Relaxed structures from a DFT study of MoH2Cp2 adsorbed on Mo(110) precovered with 11.4 NH per nm²

They can include metastable forms and reference structures, such as a clean host or a free molecule. Learned potentials proposed many of the starting structures, and made any amorphous part.

A slab (C10H32Mo101N20), relaxed in rev-vdW-DF2 with the first 50 atoms held:
163
Lattice="13.6343 0 0 -4.5448 12.8545 0 0 0 27.5" pbc="T T F"
Mo 0 0 6
Mo 2.727 0 6
Mo 5.454 0 6
Mo 8.181 0 6
Mo 10.907 0 6
Mo -0.909 2.571 6
Mo 1.818 2.571 6
Mo 4.545 2.571 6
Mo 7.272 2.571 6
Mo 9.998 2.571 6
Mo -1.818 5.142 6
Mo 0.909 5.142 6
Mo 3.636 5.142 6
Mo 6.363 5.142 6
Mo 9.089 5.142 6
Mo -2.727 7.713 6
Mo 0 7.713 6
Mo 2.727 7.713 6
Mo 5.454 7.713 6
Mo 8.181 7.713 6
Mo -3.636 10.284 6
Mo -0.909 10.284 6
Mo 1.818 10.284 6
Mo 4.545 10.284 6
Mo 7.272 10.284 6
Mo 0.909 1.286 8.226
Mo 3.636 1.286 8.226
Mo 6.363 1.286 8.226
Mo 9.089 1.286 8.226
Mo 11.816 1.286 8.226
Mo 0 3.856 8.226
Mo 2.727 3.856 8.226
Mo 5.454 3.856 8.226
Mo 8.181 3.856 8.226
Mo 10.907 3.856 8.226
Mo -0.909 6.427 8.226
Mo 1.818 6.427 8.226
Mo 4.545 6.427 8.226
Mo 7.272 6.427 8.226
Mo 9.999 6.427 8.226
Mo -1.818 8.998 8.226
Mo 0.909 8.998 8.226
Mo 3.636 8.998 8.226
Mo 6.363 8.998 8.226
Mo 9.089 8.998 8.226
Mo -2.727 11.569 8.226
Mo 0 11.569 8.226
Mo 2.727 11.569 8.226
Mo 5.454 11.569 8.226
Mo 8.181 11.569 8.226
Mo -0.007 0.033 10.423
Mo 10.006 2.631 10.43
Mo 12.71 2.606 10.43
Mo 6.375 5.139 10.449
Mo -1.814 5.169 10.416
Mo 9.089 5.212 10.443
Mo -3.641 10.304 10.42
Mo 10.905 0.083 10.464
Mo 1.81 2.538 10.478
Mo 4.567 2.472 10.451
Mo 7.303 2.563 10.467
Mo 3.661 5.049 10.455
Mo 0.91 5.117 10.472
Mo 2.751 7.623 10.457
Mo -2.723 7.727 10.45
Mo 0.008 7.684 10.46
Mo 5.47 7.699 10.458
Mo 8.161 7.795 10.454
Mo -0.916 10.245 10.475
Mo 1.844 10.192 10.462
Mo 4.56 10.275 10.458
Mo 7.273 10.366 10.459
Mo -1.826 12.819 10.471
Mo 0.935 12.759 10.453
Mo 3.648 12.835 10.454
Mo 8.065 4.187 12.645
Mo 9.964 6.486 12.622
Mo 6.508 0.843 12.692
Mo 0.897 1.398 12.677
Mo 11.788 1.382 12.726
Mo 9.03 1.668 12.696
Mo 5.584 3.418 12.685
Mo 0.039 3.956 12.67
Mo 10.945 3.984 12.713
Mo 4.686 6.002 12.691
Mo 7.228 6.767 12.706
Mo 3.769 8.567 12.699
Mo 9.084 9.049 12.71
Mo -1.816 9.122 12.684
Mo 6.281 9.357 12.691
Mo 2.862 11.13 12.699
Mo 8.171 11.624 12.695
Mo -2.744 11.68 12.673
Mo 5.375 11.94 12.691
Mo 3.731 1.145 12.76
Mo 2.83 3.726 12.761
Mo 1.914 6.293 12.774
Mo -0.928 6.513 12.766
Mo 0.982 8.847 12.779
Mo 0.094 11.437 12.763
N 7.304 2.533 13.737
N 6.399 5.094 13.738
N 3.683 12.827 13.749
N 5.501 7.677 13.757
N 4.594 10.252 13.756
N 2.156 0.414 13.943
N 5.044 0.201 14.023
N 10.495 2.426 14.017
N 4.139 2.766 14.007
N 1.262 2.982 13.959
N 3.236 5.339 14.025
N 0.386 5.537 13.975
N 11.212 5.583 13.991
N 8.749 7.414 13.992
N 2.314 7.912 14.03
N -0.589 8.145 13.996
N 7.789 10.027 13.969
N 1.399 10.48 14.023
N -1.487 10.72 13.954
N 6.897 12.611 13.977
H 7.295 2.568 14.768
H 6.394 5.075 14.77
H 5.482 7.686 14.788
H 4.595 10.253 14.787
H 3.675 12.825 14.78
H 2.207 0.318 14.963
H 10.472 2.447 15.044
H 4.172 2.744 15.034
H 1.333 2.977 14.982
H 0.445 5.428 14.994
H 11.252 5.618 15.017
H 8.788 7.437 15.018
H -0.538 8.152 15.021
H 7.765 10.171 14.986
H -1.416 10.72 14.977
H 6.897 12.563 15.003
H 5.034 0.17 15.05
H 3.235 5.297 15.052
H 2.302 7.869 15.057
H 1.391 10.442 15.05
H -0.194 1.215 15.598
H 10.257 9.471 15.576
H 9.369 11.71 15.765
C 10.099 9.657 16.64
C -0.178 0.976 16.662
H 7.622 11.237 16.885
H 8.048 8.835 16.971
H 11.29 0.656 17.107
H 2.004 1.113 17.19
H -1.617 10.639 17.274
C 8.929 9.325 17.376
C 12.318 0.674 17.457
C 0.985 0.881 17.489
C -2.62 10.304 17.524
Mo 9.174 11.649 17.453
C 9.089 9.759 18.727
C 12.743 0.376 18.785
C 0.54 0.514 18.808
C -3.242 10.362 18.82
H 8.384 9.604 19.538
H 12.097 0.144 19.626
H 1.173 0.401 19.684
H -2.79 10.757 19.725

A slab (C10H32Mo101N20), relaxed in rev-vdW-DF2 with the first 50 atoms held:
163
Lattice="13.6343 0 0 -4.5448 12.8545 0 0 0 27.5" pbc="T T F"
Mo 0 0 6
Mo 2.727 0 6
Mo 5.454 0 6
Mo 8.181 0 6
Mo 10.907 0 6
Mo -0.909 2.571 6
Mo 1.818 2.571 6
Mo 4.545 2.571 6
Mo 7.272 2.571 6
Mo 9.998 2.571 6
Mo -1.818 5.142 6
Mo 0.909 5.142 6
Mo 3.636 5.142 6
Mo 6.363 5.142 6
Mo 9.089 5.142 6
Mo -2.727 7.713 6
Mo 0 7.713 6
Mo 2.727 7.713 6
Mo 5.454 7.713 6
Mo 8.181 7.713 6
Mo -3.636 10.284 6
Mo -0.909 10.284 6
Mo 1.818 10.284 6
Mo 4.545 10.284 6
Mo 7.272 10.284 6
Mo 0.909 1.286 8.226
Mo 3.636 1.286 8.226
Mo 6.363 1.286 8.226
Mo 9.089 1.286 8.226
Mo 11.816 1.286 8.226
Mo 0 3.856 8.226
Mo 2.727 3.856 8.226
Mo 5.454 3.856 8.226
Mo 8.181 3.856 8.226
Mo 10.907 3.856 8.226
Mo -0.909 6.427 8.226
Mo 1.818 6.427 8.226
Mo 4.545 6.427 8.226
Mo 7.272 6.427 8.226
Mo 9.999 6.427 8.226
Mo -1.818 8.998 8.226
Mo 0.909 8.998 8.226
Mo 3.636 8.998 8.226
Mo 6.363 8.998 8.226
Mo 9.089 8.998 8.226
Mo -2.727 11.569 8.226
Mo 0 11.569 8.226
Mo 2.727 11.569 8.226
Mo 5.454 11.569 8.226
Mo 8.181 11.569 8.226
Mo 2.709 0.032 10.417
Mo 5.426 0.09 10.415
Mo 1.801 2.596 10.44
Mo 7.276 2.611 10.447
Mo 4.528 2.665 10.45
Mo 0.908 5.145 10.43
Mo 9.086 5.13 10.434
Mo 3.609 5.226 10.439
Mo 5.441 7.736 10.428
Mo 2.708 7.79 10.43
Mo 4.535 10.29 10.425
Mo 7.262 10.272 10.444
Mo 1.792 10.377 10.404
Mo 9.079 12.798 10.448
Mo 8.179 0.033 10.459
Mo 12.741 2.506 10.45
Mo 10.009 2.562 10.504
Mo 11.809 5.079 10.495
Mo 6.372 5.168 10.468
Mo -2.694 7.643 10.528
Mo -0.038 7.709 10.491
Mo 8.179 7.671 10.454
Mo 9.98 10.221 10.475
Mo -0.968 10.306 10.481
Mo 6.373 12.832 10.464
Mo 7.31 6.409 12.632
Mo 0.836 9.428 12.625
Mo -0.15 12.021 12.635
Mo 1.028 0.876 12.65
Mo 8.984 1.213 12.682
Mo 6.225 1.419 12.733
Mo 3.478 1.723 12.678
Mo 0.015 3.538 12.685
Mo 10.832 3.764 12.666
Mo 5.319 3.955 12.713
Mo 2.584 4.275 12.682
Mo -0.78 6.12 12.728
Mo 4.53 6.55 12.737
Mo 1.765 6.832 12.658
Mo 9.121 8.946 12.666
Mo 6.355 8.977 12.702
Mo 3.55 9.153 12.729
Mo -2.616 11.098 12.743
Mo 5.325 11.526 12.708
Mo 2.572 11.71 12.732
Mo 11.85 1.147 12.843
Mo 8.122 3.774 12.799
Mo 9.969 6.291 12.816
Mo 8.101 11.489 12.809
Mo -1.703 8.58 12.941
N 2.712 0.005 13.72
N 1.731 2.588 13.714
N 0.2 7.777 13.73
N -0.739 10.333 13.705
N 0.905 5.172 13.759
N 6.023 7.351 13.914
N 4.042 12.467 13.949
N 13.393 0.278 14.039
N 7.718 2.112 13.966
N 4.923 2.371 14.003
N 12.182 2.825 13.974
N 4.078 4.938 13.994
N 3.197 7.518 13.972
N 7.809 9.782 13.968
N 5.034 9.896 13.958
N 2.23 10.094 13.985
N 6.64 12.323 13.989
N 1.261 12.662 13.983
H 7.033 4.465 14.121
N -2.188 6.878 14.068
N -3.15 9.521 14.059
H 8.692 6.779 14.213
H 1.715 2.568 14.745
H -0.771 10.385 14.734
H 2.711 0.042 14.751
H 0.956 5.159 14.789
H 0.205 7.724 14.759
H 5.947 7.502 14.924
H 7.636 2.112 14.987
H 4.943 2.436 15.027
H 12.278 2.796 14.997
H 4.073 4.958 15.021
H 3.192 7.549 14.999
H 7.753 9.764 14.994
H 5.01 9.945 14.983
H 2.203 10.117 15.011
H 6.619 12.296 15.015
H 4.019 12.521 14.974
H 1.232 12.701 15.008
H 13.333 0.232 15.063
Mo 8.622 5.095 15.074
H -2.237 6.958 15.088
H -3.34 9.539 15.07
H 10.118 2.468 15.337
H 11.631 4.75 15.307
H 6.247 5.762 15.274
C 9.931 3.377 15.902
C 10.727 4.579 15.88
C 6.69 5.823 16.268
H 7.455 7.954 16.419
C 10.166 5.488 16.823
C 8.89 3.569 16.852
C 6.963 7.109 16.903
H 8.114 2.858 17.126
H 5.67 4.005 17.137
H 10.521 6.49 17.055
C 6.057 5.013 17.293
C 9.043 4.867 17.416
H 8.393 5.314 18.163
C 6.589 7.032 18.231
C 6.005 5.736 18.468
H 6.725 7.809 18.983
H 5.593 5.396 19.417
